Relaxed surfaces of FeN (F-43m)

Miller indices refer to the conventional cell with roughly a = 4.2 Å. A slab's termination, or an adsorbate's site, needn't be the most stable one. Unless it was free, the lattice is the bulk crystal's, which may come from another functional.

A (111) slab (6 Fe and 6 N atoms), relaxed in PBEsol with the first 4 atoms held:
12
Lattice="2.9519 0 0 -1.476 2.5564 0 0 0 26.7937" pbc="T T F"
N 0 1.704 11.89
Fe 1.476 0.852 12.493
N 1.476 0.852 14.301
Fe 0 0 14.903
N 1.476 0.852 7.167
Fe 0 0 7.686
N 0 0 9.517
Fe 0 1.704 10.077
N 0 0 16.706
Fe 0 1.704 17.341
N 0 1.704 19.188
Fe 1.476 0.852 19.49

A (331) slab (15 Fe and 15 N atoms), relaxed in PBEsol with the first 10 atoms held:
30
Lattice="2.9519 0 0 1.476 6.4336 0 0 0 27.7876" pbc="T T F"
N 0 0 11.859
Fe 2.952 5.418 12.098
N 1.476 2.37 12.816
Fe 2.952 1.354 13.056
N 2.952 4.741 13.774
Fe 1.476 3.725 14.014
N 2.952 0.677 14.732
Fe 2.952 6.095 14.971
N 1.476 3.047 15.69
Fe 2.952 2.032 15.929
N 1.476 1.035 7.046
Fe 2.952 0.315 7.564
N 2.952 3.312 8.078
Fe 1.476 2.352 8.294
N 1.476 5.667 8.985
Fe 2.952 4.646 9.215
N 1.476 1.642 9.966
Fe 2.952 0.631 10.152
N 2.952 4.037 10.939
Fe 1.476 3.024 11.115
N 2.952 5.403 16.633
Fe 1.476 4.392 16.912
N 2.952 1.313 17.591
Fe 1.476 0.3 17.869
N 1.476 3.63 18.556
Fe 2.952 2.638 18.85
Fe 1.476 5.113 19.501
N 2.952 6.023 19.581
Fe 1.476 1.141 20.395
N 2.952 2.035 20.55

A (110) slab (11 Fe and 11 N atoms), relaxed in PBEsol:
22
Lattice="2.9519 0 0 0 4.1746 0 0 0 28.8996" pbc="T T F"
N 1.476 0.999 7.006
Fe 0 0.202 7.414
Fe 1.476 2.012 8.511
N 0 3.037 8.576
N 1.476 1.008 10.023
Fe 0 4.151 10.015
Fe 1.476 2.057 11.5
N 0 3.094 11.504
Fe 0 0.012 12.916
N 1.476 1.07 13.024
Fe 1.476 2.186 14.45
N 0 3.229 14.45
N 1.476 1.07 15.876
Fe 0 0.012 15.983
Fe 1.476 2.057 17.399
N 0 3.094 17.396
N 1.476 1.008 18.877
Fe 0 4.151 18.884
N 0 3.037 20.324
Fe 1.476 2.012 20.389
Fe 0 0.202 21.486
N 1.476 0.999 21.893
